Relaxed structures from a DFT study of rutile TiO2; (111) film strained 50% of the way to the lattice of WO2

They can include metastable forms, forms that only their symmetry keeps from distorting, and reference structures, such as a clean host or a free molecule. Many lattices were held, and may come from another functional. Learned potentials proposed many of the starting structures, and made any amorphous part.

A crystal, started in the rutile structure (TiO2), loosely relaxed in PBEsol while clamped as a (111) film:
{"group": "C2", "cell": {"a": 6.502, "b": 6.706, "c": 2.929, "beta": 90.72}, "sites": [["O", "2b", 0, 0.1828, 0.5], ["O", "2b", 0, 0.7973, 0.5], ["O", "4c", 0.1945, 0.4935, 0.0027], ["Ti", "2a", 0, 0.0057, 0], ["Ti", "2b", 0, 0.5174, 0.5]]}

A crystal, started in the rutile structure (TiO2), relaxed in PBEsol while clamped as a (111) film:
{"group": "C2/c", "cell": {"a": 13.312, "b": 6.706, "c": 6.502, "beta": 118.46}, "sites": [["O", "8f", 0.0007, 0.252, 0.0563], ["O", "8f", 0.1256, 0.4438, 0.8758], ["O", "8f", 0.1257, 0.0576, 0.8756], ["O", "8f", 0.2493, 0.2505, 0.6938], ["Ti", "4c", 0.25, 0.25, 0], ["Ti", "4e", 0, 0.224, 0.75], ["Ti", "8f", 0.1251, 0.2756, 0.3752]]}

A crystal, started in the rutile structure (TiO2), relaxed in r2SCAN+rVV10 while clamped as a (111) film:
{"group": "C2/c", "cell": {"a": 13.347, "b": 6.697, "c": 6.493, "beta": 118.38}, "sites": [["O", "8f", 0.0007, 0.2521, 0.0561], ["O", "8f", 0.1255, 0.057, 0.8754], ["O", "8f", 0.1258, 0.4441, 0.8759], ["O", "8f", 0.2494, 0.2505, 0.6941], ["Ti", "4c", 0.25, 0.25, 0], ["Ti", "4e", 0, 0.2246, 0.75], ["Ti", "8f", 0.1251, 0.2742, 0.3752]]}

A crystal, started in the rutile structure (TiO2), relaxed in LDA while clamped as a (111) film:
{"group": "C2/c", "cell": {"a": 13.196, "b": 6.655, "c": 6.452, "beta": 118.39}, "sites": [["O", "8f", 0.0009, 0.2514, 0.056], ["O", "8f", 0.1252, 0.4438, 0.8754], ["O", "8f", 0.1259, 0.056, 0.8757], ["O", "8f", 0.2491, 0.2505, 0.6941], ["Ti", "4c", 0.25, 0.25, 0], ["Ti", "4e", 0, 0.2256, 0.75], ["Ti", "8f", 0.1251, 0.2731, 0.3752]]}
